Relaxed crystal structures

Ti3O5 (Cmcm), relaxed in HSE06:
{"group": "Cmcm", "cell": {"a": 3.737, "b": 9.844, "c": 10.036}, "sites": [["Ti", "4c", 0, 0.2038, 0.25], ["Ti", "8f", 0, 0.126, 0.5595], ["O", "4c", 0, 0.783, 0.25], ["O", "8f", 0, 0.0539, 0.1209], ["O", "8f", 0, 0.3197, 0.0652]]}

BeTi2O5 (Cmcm), relaxed in HSE06:
{"group": "Cmcm", "cell": {"a": 2.972, "b": 9.111, "c": 12.089}, "sites": [["Be", "4c", 0, 0.4883, 0.25], ["Ti", "8f", 0, 0.2169, 0.3952], ["O", "4c", 0, 0.32, 0.25], ["O", "8f", 0, 0.5882, 0.3534], ["O", "8f", 0, 0.1648, 0.5521]]}

Ti2O2(BO3) (Cmcm), relaxed in r2SCAN:
{"group": "Cmcm", "cell": {"a": 3.058, "b": 8.621, "c": 12.556}, "sites": [["B", "4c", 0, 0.5091, 0.25], ["Ti", "8f", 0, 0.2356, 0.3978], ["O", "4c", 0, 0.3507, 0.25], ["O", "8f", 0, 0.593, 0.3434], ["O", "8f", 0, 0.1564, 0.5495]]}

MnAl2O5 (Cmcm), relaxed in HSE06:
{"group": "Cmcm", "cell": {"a": 3.628, "b": 9.22, "c": 9.283}, "sites": [["Mn", "4c", 0, 0.1881, 0.25], ["Al", "8f", 0, 0.1403, 0.5618], ["O", "4c", 0, 0.7496, 0.25], ["O", "8f", 0, 0.0494, 0.1156], ["O", "8f", 0, 0.3125, 0.0766]]}

Mn2O2(BO3) (Cmcm), relaxed in HSE06:
{"group": "Cmcm", "cell": {"a": 2.912, "b": 8.556, "c": 12.5}, "sites": [["B", "4c", 0, 0.5137, 0.25], ["Mn", "8f", 0, 0.2349, 0.3938], ["O", "4c", 0, 0.355, 0.25], ["O", "8f", 0, 0.5972, 0.3443], ["O", "8f", 0, 0.1576, 0.5495]]}

Al2CrO5 (Cmcm), relaxed in HSE06:
{"group": "Cmcm", "cell": {"a": 3.551, "b": 9.313, "c": 9.454}, "sites": [["Cr", "4c", 0, 0.1829, 0.25], ["Al", "8f", 0, 0.1404, 0.5592], ["O", "4c", 0, 0.7584, 0.25], ["O", "8f", 0, 0.0475, 0.1167], ["O", "8f", 0, 0.3113, 0.0729]]}

Al2SiO5 (Cmcm), relaxed in HSE06:
{"group": "Cmcm", "cell": {"a": 3.53, "b": 9.169, "c": 9.062}, "sites": [["Si", "4c", 0, 0.1848, 0.25], ["Al", "8f", 0, 0.1355, 0.5672], ["O", "4c", 0, 0.7392, 0.25], ["O", "8f", 0, 0.0551, 0.118], ["O", "8f", 0, 0.3127, 0.0901]]}

MnAl2O5 (C2/c), relaxed in HSE06:
{"group": "C2/c", "cell": {"a": 9.503, "b": 4.801, "c": 6.733, "beta": 111.64}, "sites": [["Mn", "4a", 0, 0, 0], ["Al", "8f", 0.1316, 0.4883, 0.2204], ["O", "8f", 0.3119, 0.6517, 0.3465], ["O", "8f", 0.0815, 0.3385, 0.4484], ["O", "4e", 0, 0.8015, 0.25]]}

MnAl2O5 (Cc), relaxed in HSE06:
{"group": "Cc", "cell": {"a": 9.452, "b": 4.804, "c": 6.773, "beta": 111.58}, "sites": [["Al", "4a", 0, 0.0046, 0], ["Mn", "4a", 0.1263, 0.4967, 0.2137], ["Al", "4a", 0.8687, 0.5035, 0.7783], ["O", "4a", 0.3124, 0.6521, 0.3417], ["O", "4a", 0.6887, 0.3406, 0.6538], ["O", "4a", 0.0883, 0.3346, 0.4489], ["O", "4a", 0.9223, 0.6547, 0.5559], ["O", "4a", 0.0012, 0.7997, 0.2478]]}
